Relaxed structures: R-3 TiNb3O6(10-11) on F-43m SiGe(110)

1 cell of TiNb3O6(10-11) on 2 of SiGe(110), with [01-1-1] along [1-1-2]; the film is strained by +4.1% and −1.0% in the plane and −0.8% along its normal. The learned potential PET-MAD placed the film on the substrate, for up to three pairs of terminations. DFT then relaxed up to 6 Å on each side of the interface, with the rest of the substrate held and the rest of the film rigid, and the same atoms of each slab alone.

The interface (24 Ge, 4 H, 24 Nb, 48 O, 24 Si and 8 Ti atoms), relaxed in r2SCAN+rVV10:
132
Lattice="3.9106 5.5305 0 -3.9106 5.5305 0 0 0 61.44" pbc="T T F"
H -1.949 3.64 6.847
H 1.962 3.64 6.847
H 0.014 0.519 6.877
H 0.014 6.05 6.877
Si 0.007 1.399 8.085
Si 0.007 6.929 8.085
Ge -1.948 8.278 8.1
Ge 1.963 8.278 8.1
Si -1.95 4.153 10.019
Si 1.961 4.153 10.019
Ge -3.903 5.533 10.02
Ge 0.007 5.533 10.02
Si 0.003 1.384 11.972
Ge -1.952 2.767 11.974
Si 0.003 6.914 11.972
Ge -1.952 8.297 11.974
Ge 0 0 13.928
Si -1.955 4.148 13.928
Si 1.955 4.148 13.928
Ge 0 5.53 13.928
Si 0 1.383 15.883
Ge -1.955 2.765 15.883
Ge 1.955 2.765 15.883
Si 0 6.913 15.883
Ge 0 0 17.839
Si -1.955 4.148 17.839
Si 1.955 4.148 17.839
Ge 0 5.53 17.839
Si 0 1.383 19.794
Ge -1.955 2.765 19.794
Ge 1.955 2.765 19.794
Si 0 6.913 19.794
Ge 0 0 21.749
Si -1.955 4.148 21.749
Si 1.955 4.148 21.749
Ge 0 5.53 21.749
Si 0 1.383 23.705
Ge -1.955 2.765 23.705
Ge 1.955 2.765 23.705
Si 0 6.913 23.705
Ge 0.017 5.542 25.636
Si 1.938 4.131 25.657
Si -1.938 4.166 25.668
Ge 3.891 5.514 25.689
Si 0.031 6.931 27.564
Ge -1.967 8.216 27.563
Si -0.021 1.359 27.683
Ge -1.941 2.827 27.655
Si 1.831 4.046 29.483
Ge -0.061 10.816 29.538
Si -1.75 4.261 29.629
Ge 0.138 5.774 29.606
O -1.555 3.225 30.953
O 3.19 5.853 31.324
Nb 1.448 7.018 31.764
Ti 2.175 3.742 32.038
O -0.179 8.238 32.041
O 0.7 5.171 32.434
O 0.97 2.448 32.484
Nb -0.788 3.55 32.87
Nb -0.076 0.83 33.218
O -2.32 4.842 33.375
O 2.87 4.568 33.8
Nb 0.579 8.547 33.962
Nb 1.294 5.847 34.321
O -0.483 6.896 34.651
O -0.162 4.173 34.806
O 0.693 1.145 35.158
Ti -1.692 5.579 35.239
Nb -0.981 2.331 35.392
O -2.61 3.693 35.764
O 1.919 6.213 36.228
O -1.309 5.63 37.076
O -0.715 2.627 37.556
Nb -2.341 3.993 37.917
Ti 2.26 6.267 38.074
O -0.108 10.724 38.128
O 0.745 7.676 38.49
O 1.051 4.939 38.677
Nb -0.718 6.02 38.991
Nb -0.009 3.297 39.364
O -2.266 7.324 39.505
O -1.033 1.464 39.932
Nb -3.291 5.487 40.07
Nb 1.324 8.292 40.446
O -0.446 9.37 40.76
O -0.135 6.638 40.942
O 0.708 3.588 41.307
Ti -1.654 8.05 41.361
Nb -0.967 4.793 41.518
O -2.582 6.153 41.883
O -1.992 3.152 42.357
O -1.309 8.1 43.205
O -0.715 5.097 43.686
Nb -2.341 6.463 44.046
Ti -1.651 3.207 44.203
O -0.108 2.133 44.258
O -3.165 4.616 44.619
O 1.051 7.408 44.806
Nb -0.717 8.49 45.12
Nb -0.01 5.767 45.493
O 1.645 4.263 45.635
O -1.033 3.934 46.061
Nb 0.62 2.426 46.199
Nb -2.587 5.231 46.575
O -0.446 0.779 46.889
O -0.135 9.108 47.072
O 0.708 6.058 47.437
Ti 2.257 4.989 47.49
Nb -0.967 7.263 47.647
O 1.329 3.092 48.012
O -1.992 5.622 48.486
O 2.601 5.04 49.334
O -0.697 7.575 49.803
Nb 1.581 3.393 50.195
Ti -1.616 5.708 50.328
O -0.06 4.629 50.428
O 0.787 1.544 50.758
O -2.792 4.348 50.918
Nb 3.276 5.383 51.224
Nb 0.01 8.259 51.597
O 1.685 6.734 51.662
O -0.977 6.425 52.205
Nb 0.667 4.864 52.359
Nb 1.405 2.172 52.812
O -0.381 3.2 53.078
O -0.027 0.545 53.188
Ti 2.203 7.329 53.353
O 0.804 8.567 53.551
Nb -0.917 9.734 53.783
O 1.507 5.704 54.11
O -1.839 8.208 54.559

The strained slab of R-3 TiNb3O6(10-11) alone (24 Nb, 48 O and 8 Ti atoms), relaxed in r2SCAN+rVV10:
80
Lattice="3.9106 5.5305 0 -3.9106 5.5305 0 0 0 38.4" pbc="T T F"
O -1.444 3.055 7.43
O 3.011 5.563 7.907
Nb 1.535 7.067 8.192
O -0.172 8.249 8.429
Ti 2.298 3.901 8.626
O 0.66 5.158 8.817
O 1.001 2.503 8.924
Nb -0.791 3.528 9.203
Nb -0.052 0.852 9.631
O -2.319 4.846 9.794
O 2.814 4.499 10.321
Nb 0.608 8.547 10.377
Nb 1.244 5.859 10.765
O -0.492 6.916 11.065
O -0.168 4.208 11.256
O 0.668 1.111 11.568
Ti -1.678 5.558 11.65
Nb -0.975 2.34 11.801
O -2.603 3.683 12.184
O 1.914 6.222 12.644
O -1.315 5.64 13.492
O -0.72 2.636 13.973
Nb -2.346 4.002 14.334
Ti 2.254 6.277 14.49
O -0.113 10.734 14.545
O 0.74 7.686 14.906
O 1.045 4.948 15.093
Nb -0.723 6.03 15.407
Nb -0.015 3.307 15.78
O -2.272 7.333 15.922
O -1.038 1.474 16.348
Nb -3.296 5.496 16.486
Nb 1.319 8.301 16.862
O -0.451 9.38 17.176
O -0.141 6.648 17.359
O 0.703 3.598 17.724
Ti -1.659 8.059 17.777
Nb -0.972 4.803 17.934
O -2.587 6.162 18.299
O -1.997 3.162 18.773
O -1.315 8.11 19.622
O -0.72 5.106 20.102
Nb -2.346 6.472 20.463
Ti -1.656 3.216 20.62
O -0.113 2.143 20.674
O -3.171 4.625 21.036
O 1.045 7.418 21.223
Nb -0.723 8.5 21.536
Nb -0.015 5.777 21.91
O 1.639 4.273 22.051
O -1.038 3.944 22.477
Nb 0.615 2.436 22.615
Nb -2.592 5.241 22.991
O -0.451 0.788 23.305
O -0.141 9.118 23.488
Ti 2.252 4.999 23.906
O 0.703 6.068 23.853
Nb -0.972 7.272 24.064
O 1.324 3.102 24.428
O -1.997 5.631 24.902
O 2.596 5.049 25.751
O -0.703 7.584 26.219
Nb 1.576 3.403 26.612
Ti -1.622 5.718 26.744
O -0.065 4.638 26.844
O 0.782 1.554 27.174
O -2.798 4.357 27.335
Nb 3.27 5.393 27.64
Nb 0.004 8.269 28.013
O 1.68 6.744 28.078
O -0.983 6.435 28.621
Nb 0.662 4.873 28.776
Nb 1.399 2.182 29.229
O -0.386 3.21 29.495
O -0.032 0.555 29.604
Ti 2.198 7.339 29.769
O 0.799 8.577 29.967
Nb -0.922 9.744 30.199
O 1.502 5.714 30.526
O -1.844 8.217 30.975
